Relaxed point defects in Mn2RuSi (I-4m2)

Each is one defect in a periodic cell, named by the atoms that it adds and removes. Nearby atoms may have rearranged, and its site needn't be the most stable one. Unless it was free, the lattice is the bulk crystal's, which may come from another functional.

One Mn vacancy (Mn31Ru16Si16, net moment 4.6 μB), relaxed in r2SCAN:
63
Lattice="0 -7.5355 -7.2777 -7.5355 0 -7.2777 0 7.5355 -7.2777" pbc="T T T"
Mn -5.68 0.02 -16.415
Si -3.782 1.884 -16.378
Mn -5.68 3.748 -16.415
Mn -5.671 -3.796 -16.335
Ru -5.677 -1.882 -14.572
Mn -3.794 -0.022 -14.568
Ru -5.649 1.884 -14.57
Ru -5.677 5.65 -14.572
Ru -5.616 -5.652 -14.488
Ru -1.92 1.884 -14.488
Mn 0 0.11 -14.37
Si -5.602 -3.718 -12.736
Mn -3.768 -1.884 -12.736
Si -1.934 -0.05 -12.736
Si -5.659 0.008 -12.736
Mn -3.802 1.884 -12.735
Si -5.659 3.76 -12.736
Mn -5.761 -5.652 -11.102
Mn -1.774 1.884 -11.102
Ru 0 -0.036 -10.983
Ru -3.766 -7.51 -10.9
Mn -1.866 -5.652 -10.896
Ru -3.766 -3.793 -10.9
Ru 0 -3.765 -10.902
Mn -5.63 -1.858 -10.903
Mn -1.906 -1.91 -10.903
Ru -3.769 0.025 -10.9
Mn -5.669 1.884 -10.896
Ru -3.769 3.743 -10.9
Mn -5.63 5.625 -10.903
Mn -1.906 5.678 -10.903
Si 0 1.884 -9.16
Mn -1.864 -7.507 -9.057
Mn -1.864 -3.796 -9.057
Si -3.768 -1.884 -9.097
Si 0 -1.898 -9.094
Mn -5.671 0.029 -9.057
Mn -1.855 0.02 -9.137
Si -3.754 1.884 -9.1
Mn -1.855 3.748 -9.137
Si -3.768 5.652 -9.097
Si 0 -5.652 -9.035
Mn -3.794 -3.746 -7.291
Ru -1.859 -1.882 -7.294
Mn -3.742 -0.022 -7.291
Mn 0 0.018 -7.299
Ru -1.886 1.884 -7.292
Mn -3.742 3.79 -7.291
Mn 0 3.75 -7.299
Ru -1.859 5.65 -7.294
Mn 0 -3.877 -7.092
Si -1.934 -3.718 -5.458
Mn -3.768 -1.884 -5.458
Mn 0 -1.85 -5.459
Si -5.602 -0.05 -5.458
Si -1.876 0.008 -5.458
Mn -3.734 1.884 -5.457
Mn 0 1.884 -5.458
Si -1.876 3.76 -5.458
Mn 0 5.618 -5.459
Ru 0 -3.732 -3.706
Ru 0 -0.002 -3.624
Si 0 -1.87 -1.816

One Ru vacancy (Mn32Ru15Si16), relaxed in r2SCAN:
63
Lattice="0 -7.5355 -7.2777 -7.5355 0 -7.2777 0 7.5355 -7.2777" pbc="T T T"
Mn -5.674 -1.862 -18.194
Ru -3.809 0 -18.168
Mn -5.674 1.862 -18.194
Mn -5.796 0 -16.428
Mn -1.889 0 -16.375
Ru -5.654 -5.648 -14.551
Ru -5.648 -1.881 -14.56
Mn -3.801 0 -14.597
Mn 0 0 -14.553
Ru -5.648 1.881 -14.56
Ru -5.654 5.648 -14.551
Si -1.951 0 -12.781
Si -5.645 -3.779 -12.729
Si -1.89 -3.756 -12.729
Mn -3.778 -1.885 -12.737
Mn 0 -1.739 -12.682
Si -5.655 0 -12.737
Mn 0 1.739 -12.682
Mn -3.778 1.885 -12.737
Si -5.645 3.779 -12.729
Si -1.89 3.756 -12.729
Ru -3.768 -3.768 -10.916
Ru 0 -3.726 -10.943
Mn -5.651 -1.884 -10.916
Mn -1.862 -1.862 -10.916
Ru -3.726 0 -10.89
Mn -5.651 1.884 -10.916
Mn -1.862 1.862 -10.916
Ru 0 3.726 -10.943
Ru -3.768 3.768 -10.916
Mn -1.739 0 -9.151
Si -3.779 -5.645 -9.104
Mn -5.651 -3.757 -9.096
Mn -1.885 -3.778 -9.096
Si 0 -1.951 -9.052
Si -3.756 -1.89 -9.104
Mn -5.647 0 -9.097
Si -3.756 1.89 -9.104
Si 0 1.951 -9.052
Mn -5.651 3.757 -9.096
Mn -1.885 3.778 -9.096
Si -3.779 5.645 -9.104
Ru -1.881 -5.648 -7.273
Mn -3.768 -3.768 -7.278
Ru -1.888 -1.881 -7.282
Mn -3.734 0 -7.32
Mn 0 0 -7.28
Ru -1.888 1.881 -7.282
Mn -3.768 3.768 -7.278
Ru -1.881 5.648 -7.273
Mn 0 -3.801 -7.236
Mn 0 3.801 -7.236
Mn -3.757 -1.885 -5.459
Mn 0 -1.889 -5.458
Si -5.584 0 -5.504
Si -1.88 0 -5.459
Mn -3.757 1.885 -5.459
Mn 0 1.889 -5.458
Mn -1.884 -1.884 -3.639
Ru 0 0 -3.639
Mn -1.884 1.884 -3.639
Si 0 -1.88 -1.818
Si 0 1.88 -1.818

One Si vacancy (Mn32Ru16Si15, net moment 2.8 μB), relaxed in r2SCAN:
63
Lattice="0 -7.5355 -7.2777 -7.5355 0 -7.2777 0 7.5355 -7.2777" pbc="T T T"
Ru -3.802 0.014 -18.184
Mn -5.763 1.884 -18.175
Mn -5.714 0.062 -16.375
Si -3.82 1.884 -16.386
Mn -5.714 3.706 -16.375
Mn -3.782 -3.748 -14.561
Ru -5.665 -1.85 -14.566
Mn -3.753 -0.02 -14.561
Ru -5.665 5.618 -14.566
Ru -5.573 1.884 -14.487
Si -5.654 -3.758 -12.758
Si -1.881 -0.01 -12.758
Mn -3.808 -5.652 -12.708
Si -1.893 -3.77 -12.714
Mn -3.768 -1.884 -12.736
Si -5.642 0.002 -12.714
Mn -3.727 1.884 -12.708
Si -5.642 3.765 -12.714
Ru 0 -0.078 -10.984
Mn -1.892 -5.652 -10.901
Ru -3.802 -3.781 -10.906
Ru 0 -3.754 -10.903
Mn -5.632 -1.869 -10.911
Mn -1.904 -1.899 -10.911
Ru -3.734 0.014 -10.906
Mn -5.644 1.884 -10.901
Mn -1.773 1.884 -10.897
Ru -3.734 3.754 -10.906
Mn -5.632 5.637 -10.911
Mn -1.904 5.666 -10.911
Mn -1.893 -3.759 -9.097
Si -3.768 -1.884 -9.097
Si 0 -1.831 -9.086
Mn -5.643 -0.009 -9.097
Mn -1.822 0.062 -9.097
Si -3.715 1.884 -9.108
Mn -1.822 3.706 -9.097
Mn -5.643 3.777 -9.097
Si 0 5.599 -9.086
Si -3.768 5.652 -9.097
Mn -1.893 7.527 -9.097
Ru -1.898 -5.652 -7.292
Mn 0 -3.76 -7.293
Mn -3.753 -3.748 -7.283
Ru -1.87 -1.85 -7.288
Mn -3.782 -0.02 -7.283
Mn 0 0.111 -7.297
Ru -5.638 1.884 -7.292
Mn 0 3.657 -7.297
Ru -1.87 5.618 -7.288
Ru -1.962 1.884 -7.21
Mn 0 -5.652 -5.484
Si -1.881 -3.758 -5.48
Mn -3.768 -1.884 -5.458
Mn 0 -1.843 -5.486
Si -5.654 -0.01 -5.48
Mn 0 5.611 -5.486
Si -1.893 0.002 -5.436
Mn 0 1.884 -5.433
Ru 0 -3.689 -3.707
Ru 0 -0.014 -3.625
Si 0 1.884 -1.819
Mn 0 -0.008 -0.015
